Relaxed surfaces of K2H3CO4F (P21/m)

Miller indices refer to the conventional cell with roughly a = 5.4 Å, b = 7.2 Å, c = 7.5 Å, beta = 105.1°. A slab's termination, or an adsorbate's site, needn't be the most stable one. Unless it was free, the lattice is the bulk crystal's, which may come from another functional.

A (120) slab (8 C, 8 F, 24 H, 16 K and 32 O atoms), relaxed in r2SCAN+rVV10:
88
Lattice="7.3979 0 0 -2.9106 12.564 0 0 0 26.2589" pbc="T T F"
O 3.878 10.154 8.007
O 1.67 10.346 7.974
O 3.475 3.973 8.144
K 2.617 7.809 8.221
C 2.9 10.883 8.247
K 4.035 1.427 8.287
H 2.738 4.593 8.318
H 0.966 10.989 8.294
H 4.291 4.472 8.386
O 2.908 12.056 8.725
O 5.789 5.164 8.82
F 1.518 5.566 8.881
F -0.104 11.847 8.928
H 7.298 0.218 9.199
H 0.323 6.354 9.198
H 1.461 0.16 9.291
C 5.767 6.333 9.27
K 0.225 3.373 9.418
K -1.361 9.623 9.367
O 0.686 0.71 9.54
O -0.439 6.974 9.456
O 4.758 7.009 9.597
O 5.519 2.073 10.661
O 2.167 8.339 10.84
O 3.321 2.068 10.876
K 2.876 5.709 11.105
H 2.973 8.821 11.144
H 1.407 8.876 11.138
K 1.403 12.02 11.087
C 4.523 2.644 11.169
H 2.582 2.646 11.25
O 4.459 9.532 11.587
F 1.449 3.488 11.74
F 0.109 9.806 11.694
O 4.512 3.663 11.904
K 0.202 1.202 12.218
K -1.207 7.548 12.185
H -1.031 10.616 12.223
H 0.153 4.423 12.3
H 5.982 4.419 12.273
C 4.421 10.587 12.268
O -0.63 4.95 12.553
O -1.789 11.179 12.584
O 3.404 11.186 12.695
O 4.115 6.393 13.564
O 3.662 0.064 13.706
O 1.91 6.399 13.675
H 2.879 0.592 13.959
H 4.448 0.595 13.985
K 2.83 3.812 14.041
H 1.153 6.962 14.036
C 3.098 6.991 13.991
K 1.328 10.031 14.074
O 5.917 1.352 14.355
F 1.583 1.526 14.519
F 0.012 7.772 14.565
O 3.06 8.046 14.672
H 0.45 2.368 15.009
C 5.907 2.37 15.09
H -1.285 8.702 15.121
H 4.546 8.757 15.115
K -1.281 5.558 15.172
K 4.643 11.87 15.154
O -0.289 2.946 15.383
O -2.045 9.239 15.419
O 4.911 2.941 15.598
O 2.346 4.304 16.719
O 2.762 10.569 16.662
K 2.807 1.641 16.841
O 0.56 10.605 16.803
K 1.482 7.956 16.891
H 1.571 4.854 16.968
C 1.752 11.245 16.989
H 3.132 4.796 17.06
H -0.201 11.224 17.06
F 0.226 5.731 17.331
F -1.396 12.012 17.378
O 1.73 12.414 17.439
O 4.612 5.522 17.534
H 0.294 0.421 17.941
H 6.139 0.542 17.873
K 6.395 3.587 17.972
H -0.844 6.589 17.965
C 4.619 6.695 18.012
K 4.902 9.77 18.038
O 6.955 1.041 18.115
O -1.548 7.232 18.285
O 3.641 7.424 18.252

A (011) slab (6 C, 6 F, 18 H, 12 K and 24 O atoms), relaxed in r2SCAN+rVV10:
66
Lattice="5.4008 0 0 1.9934 10.0203 0 0 0 31.6457" pbc="T T F"
H 2.099 7.644 7.611
O 2.065 7.944 8.523
H 2.193 7.108 9.05
K 4.811 8.808 9.472
F 1.74 1.257 9.587
K 0.745 3.581 9.724
O 4.619 6.048 9.694
O 2.402 5.736 9.973
H 0.56 0.684 10.105
C 3.621 5.486 10.188
O 5.077 0.326 10.515
O 3.901 4.461 11.054
C 1.948 9.358 11.393
H 3.045 4.136 11.478
O 3.16 9.088 11.613
O 6.35 8.794 11.915
K 2.864 1.19 11.981
F 1.769 3.632 12.112
K 6.083 6.095 12.113
H 3.564 7.888 12.722
H 5.728 2.955 12.815
O 4.939 2.564 13.236
O 3.927 7.209 13.345
H 3.156 6.843 13.82
H 5.282 1.886 13.868
K 2.849 3.742 14.526
F 1.739 6.205 14.545
K 5.967 8.579 14.622
O 2.458 1.027 14.68
O 0.253 0.682 14.996
H 5.884 5.623 15.145
C 1.472 0.459 15.208
O 5.03 5.247 15.53
O 3.778 9.509 16.115
C 5.343 4.276 16.438
H 2.925 9.133 16.5
O 1.161 4.053 16.65
O 4.357 3.708 16.966
K 2.841 6.176 17.023
K 3.966 0.993 17.12
F 7.07 8.551 17.1
H 1.533 2.849 17.777
H 5.652 7.912 17.826
O 4.881 7.546 18.301
O 1.875 2.171 18.41
H 1.087 1.78 18.831
H 5.245 6.867 18.924
F 5.046 1.104 19.534
K 2.725 8.661 19.533
K 3.95 3.545 19.665
O 2.458 5.961 19.731
O 5.648 5.667 20.032
H 3.769 0.599 20.168
C 1.459 5.397 20.252
O 2.913 0.274 20.591
O 1.738 4.409 21.131
H 0.854 4.051 21.541
C 5.187 9.269 21.458
O 6.406 9.02 21.673
K 0.669 1.154 21.922
O 4.189 8.708 21.951
F 5.075 3.478 22.059
K 3.998 5.947 22.173
H 6.615 7.647 22.596
O 6.743 6.812 23.123
H 6.709 7.111 24.034

A (12-1) slab (8 C, 8 F, 24 H, 16 K and 32 O atoms), relaxed in r2SCAN+rVV10:
88
Lattice="7.8971 0 0 -3.2366 12.0252 0 0 0 27.0267" pbc="T T F"
F 0.778 10.997 8.219
O 2.628 5.804 8.356
H 5.915 6.872 8.409
H 3.722 0.172 8.59
O 3.522 1.168 8.982
C 2.367 6.83 9.011
K 4.13 3.837 9.07
O 1.445 0.34 9.172
O 1.045 7.126 9.156
C 2.239 1.303 9.342
K 0.409 4.499 9.315
O 5.725 7.015 9.34
K -1.165 9.838 9.256
H 4.735 7.199 9.381
O 3.193 7.615 9.57
H -0.087 0.638 9.671
K 2.651 10.321 9.682
H 0.947 7.863 9.836
H 6.662 1.674 9.92
O 1.929 2.424 9.855
O 6.88 0.728 10.017
F 6.304 3.283 10.323
F 0.686 8.888 10.897
O 4.98 9.595 11.353
H 6.089 4.199 11.486
K 4.428 1.66 11.66
O 3.828 4.347 11.712
H 0.421 10.342 11.717
H 2.163 4.667 11.848
O 1.185 4.805 11.833
K -1.274 7.512 11.956
K 0.404 2.127 12.114
C 4.71 10.587 12.077
O 0.234 11.235 12.067
O 5.947 4.849 12.245
H -0.746 11.265 12.203
K 2.744 8.028 12.341
C 4.605 5.062 12.397
O 3.387 10.741 12.369
H 1.005 5.485 12.516
O -2.387 11.432 12.549
H 3.255 11.645 12.796
O 4.301 5.973 13.201
F 6.248 0.968 13.44
F 0.742 6.747 13.587
O 2.689 1.743 13.825
H 0.499 8.096 14.231
H 5.985 2.231 14.511
O -1.755 8.309 14.477
C 2.385 2.653 14.63
O 0.368 8.999 14.658
K 1.01 11.712 14.686
O 1.044 2.866 14.781
H 4.5 8.476 14.824
K -1.31 5.588 14.912
C -0.955 9.154 14.95
O 3.52 8.506 14.959
K 0.368 0.203 15.07
O 5.806 2.91 15.194
H 4.827 3.048 15.179
O 3.163 3.368 15.315
H 3.333 9.399 15.31
K 2.562 6.056 15.367
H 0.902 3.516 15.54
O -1.225 10.145 15.673
F 3.068 10.852 16.129
F 0.687 4.433 16.704
O 0.111 6.987 17.01
H 0.329 6.042 17.107
O 5.062 5.291 17.172
H 2.807 11.878 17.19
K 1.103 9.419 17.344
H -0.82 7.078 17.356
O 3.798 0.1 17.457
H 2.256 0.516 17.645
O 1.266 0.701 17.686
K 6.581 3.216 17.711
C 4.752 6.412 17.685
K 4.919 9.903 17.77
O 5.945 0.589 17.87
O 5.546 7.375 17.854
C 4.624 0.885 18.016
K 2.86 3.878 17.956
O 3.469 6.547 18.045
H 3.269 7.543 18.437
H 1.076 0.843 18.617
O 4.363 1.911 18.671
F 2.977 8.743 18.807

A (111) slab (8 C, 8 F, 24 H, 16 K and 32 O atoms), relaxed in r2SCAN+rVV10:
88
Lattice="8.8781 0 0 4.4981 9.2302 0 0 0 28.6206" pbc="T T F"
K 8.04 9.062 7.877
H 3.427 3.6 8.124
O 5.471 8.406 8.152
H 4.883 7.589 8.314
O 6.974 2.138 8.622
F 3.993 6.438 8.592
H 3.348 5.027 8.693
O 2.931 4.119 8.762
O 1.58 1.077 9.111
C 0.888 0.029 9.202
K 9.155 3.465 9.269
C 6.039 1.984 9.419
O 5.215 1.017 9.471
K 11.117 7.935 9.656
O 8.435 7.275 9.765
H 7.997 6.407 9.933
O 4.659 8.924 10.174
H 6.443 3.706 10.287
F 7.297 4.966 10.292
O 5.825 2.92 10.405
H 8.275 7.815 10.579
K 3.189 2.265 10.938
K 5.084 6.286 10.977
H 8.825 0.793 11.407
O 11.189 5.765 11.425
H 10.698 4.9 11.592
F 9.983 3.593 11.804
O 8.107 8.909 11.891
H 9.104 2.186 12.075
O 8.59 1.362 12.185
O 11.54 7.722 12.386
K 5.943 0.981 12.534
C 10.994 6.597 12.487
K 7.894 4.991 12.813
C 7.328 8.526 12.803
O 6.72 7.434 12.885
O 5.205 4.577 13.122
H 4.712 3.747 13.277
O 10.295 6.166 13.439
F 3.876 2.298 13.539
H 3.122 1.008 13.697
O 2.602 0.156 13.84
H 5.005 5.146 13.906
K 4.411 8.726 14.179
K 10.647 3.666 14.442
H 10.053 7.246 14.714
O 7.957 3.006 14.781
H 7.438 2.154 14.923
F 6.684 0.863 15.082
O 4.762 6.226 15.181
H 10.345 8.645 15.343
O 9.853 7.815 15.498
O 8.337 4.958 15.736
C 7.73 3.865 15.818
K 7.164 7.401 15.808
K 4.617 2.18 16.087
C 4.064 5.795 16.134
O 3.518 4.67 16.234
O 1.97 1.8 16.436
H 1.456 0.975 16.546
O 6.951 3.483 16.73
F 5.075 8.799 16.816
H 4.36 7.492 17.029
H 1.734 2.369 17.213
O 3.868 6.627 17.196
K 9.974 6.106 17.644
K 7.371 0.897 17.683
H 6.783 4.577 18.041
O 4.735 0.242 18.216
F 7.76 7.426 18.328
H 8.615 8.686 18.334
O 10.399 3.468 18.447
H 7.061 5.984 18.688
O 6.623 5.117 18.856
K 3.941 4.457 18.965
O 5.344 2.145 19.15
C 4.521 1.178 19.201
C 9.671 3.133 19.418
K 5.903 8.926 19.351
O 8.98 2.084 19.509
H 11.71 7.365 19.927
O 12.127 8.272 19.858
O 3.586 1.024 19.998
F 11.065 5.954 20.028
H 10.174 4.803 20.306
O 9.587 3.986 20.468
H 11.631 8.792 20.497
K 7.017 3.33 20.743

A (011) slab (6 C, 6 F, 18 H, 12 K and 24 O atoms), relaxed in r2SCAN+rVV10:
66
Lattice="5.4008 0 0 1.9934 10.0203 0 0 0 31.6544" pbc="T T F"
H 3.433 2.669 7.556
O 3.519 2.758 8.507
H 2.88 2.095 8.875
F 1.705 1.189 9.507
K 5.951 3.705 9.644
K 4.679 8.696 9.621
O 4.478 6.109 9.758
H 0.417 0.567 9.989
O 2.254 5.863 10.059
O 4.964 0.143 10.329
C 3.453 5.586 10.261
O 3.744 4.576 11.163
C 7.245 9.34 11.384
H 2.885 4.209 11.517
O 3.053 9.19 11.69
O 6.246 8.812 11.928
K 2.771 1.239 11.975
F 1.594 3.594 12.104
K 5.947 6.068 12.148
H 5.629 2.891 12.776
H 3.51 7.998 12.842
O 4.859 2.441 13.179
O 3.885 7.337 13.468
H 5.23 1.818 13.85
H 3.112 6.893 13.872
K 2.817 3.728 14.48
F 1.71 6.199 14.527
O 2.475 1.025 14.694
K 5.988 8.603 14.668
O 0.273 0.696 15.044
H 5.854 5.589 15.097
C 1.493 0.479 15.25
O 5.002 5.195 15.465
O 3.806 9.561 16.19
C 5.321 4.256 16.404
O 1.141 4.039 16.611
H 2.954 9.166 16.557
O 4.34 3.71 16.961
K 2.82 6.153 16.986
F 7.098 8.557 17.127
K 3.998 1.007 17.174
H 1.585 2.917 17.805
H 5.696 7.863 17.782
O 4.923 7.419 18.186
O 1.956 2.294 18.475
H 5.298 6.757 18.812
H 1.186 1.844 18.878
K 2.861 8.688 19.506
F 5.221 1.141 19.55
K 4.044 3.496 19.68
O 2.562 5.943 19.727
O 5.755 5.565 19.964
H 3.93 0.526 20.137
C 1.563 5.416 20.271
O 3.071 0.159 20.492
O 1.851 4.592 21.325
C 5.355 9.17 21.393
O 6.554 8.893 21.596
H 0.997 4.169 21.665
O 4.33 8.646 21.896
K 0.863 1.03 22.01
K 4.129 6.06 22.034
F 5.11 3.546 22.147
H 3.934 2.64 22.78
O 3.296 1.977 23.147
H 3.381 2.066 24.099

A (001) slab (4 C, 4 F, 12 H, 8 K and 16 O atoms), relaxed in r2SCAN+rVV10:
44
Lattice="5.4008 0 0 0 7.0464 0 0 0 29.6674" pbc="T T F"
F 1.432 1.762 8.099
H 5.391 5.285 8.265
H 0.176 1.762 8.849
O 4.65 5.285 8.883
K 2.697 0.125 9.419
K 2.697 3.399 9.419
O 4.772 1.762 9.472
C 5.158 5.285 10.178
O 1.003 5.285 10.293
H 5.15 1.762 10.372
O 4.281 5.285 11.06
O 2.454 1.762 11.616
H 1.501 5.285 12.044
O 0.245 1.762 12.058
C 1.457 1.762 12.375
O 1.869 5.285 12.952
K 3.946 0.018 13.18
K 3.946 3.505 13.18
H 1.104 5.285 13.565
O 1.752 1.762 13.716
H 0.875 1.762 14.216
F 5.222 5.285 14.654
F 5.001 1.762 15.013
H 3.946 5.285 15.452
O 3.07 5.285 15.952
H 3.717 1.762 16.102
K 0.875 3.542 16.487
K 0.875 7.028 16.487
O 2.953 1.762 16.715
C 3.364 5.285 17.292
H 3.32 1.762 17.623
O 4.576 5.285 17.609
O 2.367 5.285 18.051
O 0.54 1.762 18.608
H 5.072 5.285 19.295
O 3.819 1.762 19.374
C 5.064 1.762 19.49
K 2.124 3.648 20.248
O 0.049 5.285 20.196
K 2.124 6.922 20.248
O 0.171 1.762 20.785
H 4.645 5.285 20.818
H 4.831 1.762 21.402
F 3.39 5.285 21.568

A (120) slab (12 C, 12 F, 36 H, 24 K and 48 O atoms), relaxed in r2SCAN+rVV10 with the first 44 atoms held:
132
Lattice="7.3979 0 0 -2.9106 12.564 0 0 0 32.0928" pbc="T T F"
O 3.665 0.124 13.643
O 4.092 6.363 13.614
O 1.885 6.425 13.656
H 2.89 0.617 13.977
H 4.458 0.612 13.974
K 2.821 3.79 13.971
H 1.134 6.983 14.034
C 3.077 6.974 14.027
K 1.366 10.046 14.009
O 5.934 1.306 14.444
F 1.587 1.526 14.593
F -0.01 7.794 14.583
O 3.041 8.014 14.732
H 0.443 2.337 15.142
C 5.897 2.346 15.148
K -1.245 5.53 15.205
H -1.314 8.703 15.199
H 4.516 8.708 15.202
K -2.7 11.838 15.167
O -0.308 2.895 15.52
O -2.088 9.196 15.533
O 4.883 2.957 15.562
O 2.637 10.669 16.531
O 2.21 4.43 16.56
O 0.429 10.731 16.573
K 2.821 1.788 16.926
H 1.435 4.924 16.894
H 3.003 4.918 16.89
K 1.366 8.096 16.888
C 1.622 11.28 16.944
H -0.321 11.289 16.951
O 4.478 5.612 17.361
F 0.131 5.832 17.51
F -1.465 12.1 17.5
O 1.586 12.32 17.649
H 0.142 0.445 18.116
H 5.972 0.45 18.119
K 6.153 3.58 18.084
H -1.013 6.643 18.059
C 4.442 6.653 18.065
K 4.698 9.836 18.122
O 6.765 0.938 18.45
O 5.635 7.202 18.437
O 3.427 7.263 18.479
O 3.88 10.149 8.013
O 1.672 10.342 7.964
O 3.477 3.981 8.105
K 4.037 1.426 8.247
K 2.629 7.799 8.207
C 2.902 10.881 8.241
H 2.74 4.595 8.3
H 0.967 10.987 8.276
H 4.293 4.475 8.361
O 2.906 12.057 8.71
O 5.793 5.162 8.81
F 1.52 5.562 8.878
F -0.108 11.85 8.897
H 7.294 0.207 9.227
H 0.324 6.345 9.216
H 1.456 0.151 9.309
C 5.769 6.323 9.279
K 0.227 3.356 9.387
K -1.352 9.615 9.361
O -0.438 6.959 9.485
O 0.682 0.688 9.583
O 4.758 6.997 9.607
O 5.52 2.074 10.634
O 3.319 2.085 10.818
O 2.173 8.354 10.813
C 4.521 2.656 11.122
K 2.857 5.728 11.109
H 2.975 8.843 11.119
H 1.406 8.883 11.111
K 1.392 12.036 11.058
H 2.578 2.656 11.193
O 4.463 9.548 11.577
F 1.436 3.489 11.703
F 0.107 9.801 11.672
O 4.507 3.68 11.849
K -1.232 7.541 12.212
H -1.021 10.613 12.219
K 0.188 1.222 12.261
H 0.143 4.418 12.292
H 5.973 4.414 12.273
C 4.432 10.606 12.253
O -0.639 4.926 12.584
O -1.773 11.177 12.589
O 3.419 11.222 12.664
O 4.1 2.404 19.429
O 1.895 2.449 19.504
O 0.76 8.7 19.508
C 3.087 3.02 19.839
H -0.022 9.208 19.8
H 1.546 9.213 19.82
K -0.067 12.405 19.832
H 1.142 3.013 19.874
K 1.353 6.085 19.881
O 3.012 9.946 20.244
F 0.014 3.825 20.421
F -1.315 10.138 20.39
O 3.057 4.079 20.515
H -2.457 10.97 20.899
K 6.127 1.59 21.034
H 6.113 4.744 20.982
H 4.545 4.784 20.974
K 4.662 7.898 20.984
C 2.998 10.97 20.97
O 5.346 5.272 21.28
O 4.2 11.542 21.275
O 2 11.553 21.458
O 2.35 0.374 22.509
O 2.761 6.629 22.486
O 0.559 6.668 22.608
K 1.473 4.011 22.732
K -0.105 10.27 22.705
H 1.576 0.912 22.783
C 1.751 7.303 22.813
H 3.136 0.855 22.866
H -0.203 7.282 22.877
F 0.229 1.776 23.196
F -1.399 8.064 23.214
O 1.727 8.465 23.283
O 4.613 1.57 23.382
H 3.227 9.151 23.732
H 6.553 2.639 23.817
H 4.779 9.032 23.793
K 3.482 12.2 23.846
C 4.618 2.745 23.852
K 4.891 5.828 23.886
O 4.042 9.645 23.988
O 5.847 3.285 24.129
O 3.639 3.477 24.08

A (10-1) slab (6 C, 6 F, 18 H, 12 K and 24 O atoms), relaxed in r2SCAN+rVV10:
66
Lattice="7.0464 0 0 0 7.8971 0 0 0 32.1483" pbc="T T F"
H 4.564 3.844 8.015
H 0.137 3.974 8.49
O 5.093 3.906 8.814
H 5.523 3.014 8.932
O 0.961 3.711 8.933
O 6.681 1.919 9.319
C 0.758 2.452 9.494
O 1.714 2.03 10.161
K 3.113 4.409 10.814
K 6.561 4.553 11.346
F 1.362 6.367 11.302
F 4.778 6.355 11.434
K 6.626 0.327 11.522
K 3.111 0.378 11.612
O 4.851 2.593 12.093
H 1.602 6.137 12.681
O 1.536 3.869 13.002
H 5.062 6.08 12.998
C 4.966 2.348 13.321
H 1.375 2.227 13.375
O 1.253 1.25 13.466
O 4.868 1.03 13.653
O 1.771 5.991 13.688
O 5.387 5.837 13.9
C 1.683 4.667 13.969
H 5.262 4.863 13.982
O 5.165 3.169 14.251
H 1.492 1.037 14.391
H 5.049 0.914 14.639
O 1.754 4.37 15.187
K 3.504 6.608 15.76
K 0.04 6.644 15.861
F 1.769 0.759 16.05
F 5.246 0.677 16.113
K 6.976 2.689 16.301
K 3.511 2.726 16.402
O 5.261 4.963 16.975
H 1.966 0.522 17.523
H 5.524 0.399 17.772
O 1.851 6.164 17.911
H 1.754 4.47 18.18
C 5.333 4.666 18.193
O 1.629 3.496 18.262
O 2.148 0.406 18.51
O 5.245 3.342 18.474
O 5.762 0.186 18.696
C 2.05 6.985 18.842
H 5.64 7.105 18.787
H 1.954 3.252 19.165
O 5.481 5.463 19.161
H 5.414 3.196 19.48
O 2.164 6.74 20.069
K 0.39 1.109 20.64
K 3.905 1.057 20.55
F 2.238 2.977 20.728
K 0.455 4.78 20.817
F 5.654 2.966 20.86
K 3.903 4.923 21.347
O 5.302 7.302 22.001
C 6.258 6.88 22.669
O 0.334 7.414 22.845
O 6.054 5.622 23.23
H 1.493 6.319 23.23
O 1.924 5.427 23.346
H 6.878 5.36 23.675
H 2.453 5.489 24.146

A (121) slab (8 C, 8 F, 24 H, 16 K and 32 O atoms), relaxed in r2SCAN+rVV10:
88
Lattice="10.2678 0 0 2.4893 10.2869 0 0 0 25.6326" pbc="T T F"
O 8.747 0.015 8.395
C 8.391 1.174 8.679
O 9.995 6.29 8.661
H 10.267 1.753 8.772
O 9.348 2.161 8.779
K 7.509 4.235 8.838
H 9.036 6.566 8.817
O 7.218 1.579 8.907
K 1.52 4.106 8.933
K 3.261 9.127 8.878
F 1.474 1.426 8.988
F 7.571 6.863 9.021
K 8.44 9.468 9.027
H 3.148 1.263 9.093
H 4.779 5.971 9.112
O 4.115 1.163 9.224
H 4.469 2.067 9.207
H 5.929 6.978 9.221
O 4.948 6.903 9.303
O 1.758 6.814 9.381
C 10.794 7.01 9.503
O 4.965 3.904 9.699
O 10.22 7.783 10.316
C 4.402 4.08 10.812
O 3.181 3.973 11.073
O 10.336 4.082 11.203
O 6.131 9.003 11.196
H 10.92 9.133 11.159
H 9.366 4.155 11.277
H 5.152 9.201 11.297
F 7.662 4.316 11.459
F 3.634 9.407 11.481
K 7.007 1.744 11.557
K 1.583 1.81 11.597
H 6.144 4.486 11.625
K 3.25 6.805 11.581
K 7.976 6.972 11.627
H 12.217 9.791 11.677
O 11.245 9.875 11.722
O 8.093 9.778 11.848
O 5.171 4.476 11.872
H 10.714 4.689 11.886
C 6.845 9.906 11.918
O 3.717 0.468 12.591
O 11.529 5.626 13.041
H 4.533 1.405 13.747
C 10.89 6.474 13.715
O 10.075 1.617 13.761
O 9.643 6.603 13.785
O 6.491 6.506 13.911
H 9.103 1.608 14.008
K 3.396 4.284 14.035
H 5.519 6.59 13.955
K 9.759 9.409 14.006
K 8.24 4.35 14.076
K 4.218 9.575 14.051
F 7.584 1.777 14.173
F 3.834 6.973 14.151
H 2.316 7.179 14.336
H 5.881 1.938 14.355
O 4.911 2.012 14.43
O 11.605 7.378 14.436
H 6.816 7.247 14.474
O 1.797 2.121 14.56
C 0.577 2.013 14.82
O 7.516 8.598 15.316
O 10.282 2.19 15.933
C 6.942 9.37 16.129
O 2.52 9.477 16.329
O 5.71 9.567 16.252
H 10.778 4.026 16.426
O 11.131 4.93 16.408
H 11.806 9.403 16.412
H 0.2 0.123 16.521
H 1.831 4.83 16.54
F 3.505 4.667 16.644
K 9.296 6.913 16.606
F 10.164 9.518 16.611
K 3.459 1.988 16.7
O 8.028 4.515 16.726
K 7.738 1.858 16.795
K 4.207 7.253 16.755
H 8.7 9.815 16.815
O 5.898 3.933 16.854
H 4.979 4.341 16.861
C 6.855 4.92 16.953
O 7.741 10.091 16.971
O 6.499 6.079 17.237

A (11-2) slab (8 C, 8 F, 24 H, 16 K and 32 O atoms), relaxed in r2SCAN+rVV10:
88
Lattice="8.8781 0 0 3.5199 9.9814 0 0 0 29.9068" pbc="T T F"
H 7.751 4.4 7.623
O 7.23 4.399 8.434
O 8.885 2.939 8.87
C 7.846 3.481 9.291
H 10.165 4.481 9.347
K 4.725 4.869 9.666
F 5.843 7.251 9.678
O 10.509 5.159 9.949
H 9.252 1.611 9.993
K 6.494 9.681 10.118
O 3.75 2.46 10.319
O 7.266 3.361 10.39
O 0.72 0.919 10.594
H 1.975 4.603 10.696
K 7.945 6.244 10.845
H 5.089 7.347 10.81
H 8.9 0.652 11.22
F 8.678 8.742 11.197
C 3.186 2.581 11.431
K 5.922 1.242 11.451
O 4.517 7.425 11.688
O 2.557 3.586 11.867
O 5.658 5.546 12.122
O 3.298 1.506 12.256
K 10.764 7.738 12.43
C 4.826 6.402 12.527
F 7.993 0.328 12.645
H 7.844 8.773 12.604
K 8.847 2.893 12.763
H 5.942 4.071 12.926
H 2.722 1.651 13.075
O 9.222 5.659 13.228
O 6.172 3.194 13.316
O 7.318 8.767 13.439
O 4.225 6.41 13.63
H 7.571 7.938 13.908
H 7.243 0.442 13.968
K 4.666 9.193 13.973
H 5.707 3.167 14.175
F 1.88 1.772 14.287
C 8.654 5.653 14.349
K 2.673 4.353 14.472
O 6.724 0.515 14.827
O 7.954 6.56 14.861
O 11.131 8.451 15.046
O 8.842 4.515 15.08
K 4.014 0.677 15.435
F 4.807 3.258 15.62
C 10.432 9.358 15.558
H 0.98 1.863 15.732
H 8.323 4.588 15.939
K 5.541 5.819 15.934
H 2.637 7.073 15.999
O 5.982 8.602 16.277
O 2.889 6.244 16.468
O 9.393 1.836 16.591
O 9.863 9.353 16.679
H 3.965 3.379 16.832
H 0.745 0.959 16.981
K 6.719 2.137 17.144
F 7.572 4.702 17.262
H 2.363 6.238 17.303
C 5.382 8.61 17.38
K 8.321 7.273 17.477
O 3.389 3.524 17.651
O 4.549 9.465 17.784
O 4.13 1.444 18.04
O 5.69 7.586 18.219
C 3.501 2.449 18.476
K 9.643 3.788 18.456
H 6.665 4.378 18.687
F 10.407 6.27 18.709
H 5.118 7.664 19.097
K 11.14 8.767 19.062
H 4.712 0.427 19.211
O 5.967 4.111 19.313
O 8.299 1.669 19.517
O 2.937 2.57 19.588
K 3.713 5.33 19.789
H 6.314 3.419 19.914
O 8.576 9.852 19.958
K 1.963 0.16 20.24
F 4.364 7.76 20.229
H 5.4 0.549 20.56
C 7.72 1.549 20.616
O 6.68 2.091 21.037
O 8.336 0.631 21.473
H 7.814 0.63 22.284

A (12-2) slab (10 C, 10 F, 30 H, 20 K and 40 O atoms), relaxed in r2SCAN+rVV10:
110
Lattice="10.2167 0 0 3.2492 10.8527 0 0 0 28.2488" pbc="T T F"
H 2.438 3.963 7.54
H 8.49 9.012 7.698
O 1.838 4.366 8.178
O 1.389 2.172 8.409
O 7.753 5.933 8.644
O 8.322 9.324 8.59
K 10.293 6.428 8.654
K 3.621 0.842 8.789
C 1.137 3.329 8.802
H 7.715 8.624 8.999
F 2.321 7.493 9.326
F 5.723 1.949 9.438
C 6.897 6.407 9.415
H 0.422 1.103 9.536
O 10.564 3.726 9.679
O 6.73 7.633 9.71
K 7.752 3.397 9.911
O 6.06 5.524 10.013
O 0.131 0.43 10.18
H 11.773 8.16 10.246
K 4.308 8.794 10.288
H 4.781 2.786 10.398
H 9.513 0.751 10.581
H 5.504 6.011 10.691
K 2.582 5.393 10.865
K 9.39 10.737 10.87
O 4.105 3.211 10.991
O 11.195 8.675 10.952
O 6.631 10.439 11.087
O 10.423 6.597 11.284
H 3.653 2.474 11.463
F 8.279 1.348 11.575
C 10.377 7.817 11.608
F 4.693 6.676 11.804
H 9.298 5.458 11.871
C 2.687 0.13 11.984
O 8.706 4.716 12.14
O 2.692 1.339 12.322
K 10.472 2.625 12.38
K 6.923 8.013 12.487
O 9.629 8.334 12.473
O 5.095 10.142 12.645
H 7.453 2.035 12.655
H 8.156 5.075 12.863
H 3.715 7.462 12.949
K 5.016 4.533 13.285
K 11.726 10.11 13.312
H 4.518 10.689 13.27
O 6.92 2.508 13.368
O 2.279 4.37 13.394
O 6.061 0.444 13.533
O 3.094 7.917 13.55
H 2.544 7.198 13.947
C 6.053 1.627 13.952
F 7.239 5.886 14.064
F 0.374 0.602 14.185
C 1.559 4.86 14.297
H 8.318 10.142 14.302
O 11.768 6.044 14.716
O 7.768 9.424 14.698
O 5.333 2.118 14.855
O 10.909 3.979 14.88
K 9.352 7.23 14.937
K 2.596 1.954 14.964
H 6.344 6.651 14.979
H 7.146 9.878 15.3
H 9.673 1.412 15.385
H 10.376 4.452 15.594
O 5.766 7.198 15.604
O 11.449 9.007 15.775
K 3.938 9.327 15.762
K 7.357 3.863 15.869
O 4.921 5.148 15.926
O 9.123 1.772 16.109
C 4.925 6.357 16.265
H 8.531 1.029 16.378
F 6.168 10.664 16.445
C 10.702 9.524 16.64
F 9.55 5.14 16.674
H 3.96 4.013 16.786
O 10.655 10.743 16.965
O 4.231 6.901 17.162
O 3.507 3.276 17.257
O 9.883 8.665 17.297
K 5.03 1.095 17.383
K 11.688 6.604 17.379
H 2.108 0.476 17.558
H 8.316 5.737 17.668
H 2.831 3.702 17.85
K 6.553 8.546 17.961
H 9.305 9.18 18.003
O 7.482 6.058 18.069
O 1.552 0.964 18.235
K 10.077 3.091 18.337
O 4.131 9.707 18.539
O 7.265 2.762 18.57
H 7.19 5.384 18.713
C 0.716 0.081 18.834
F 1.889 4.539 18.811
F 8.54 9.847 18.923
H 3.147 8.717 19.25
C 6.475 3.159 19.447
K 3.991 5.646 19.46
K 7.536 0.059 19.595
O 10.076 0.555 19.605
O 2.539 8.016 19.659
O 6.223 4.315 19.839
O 5.774 2.121 20.071
H 12.588 8.328 20.551
H 5.174 2.525 20.709
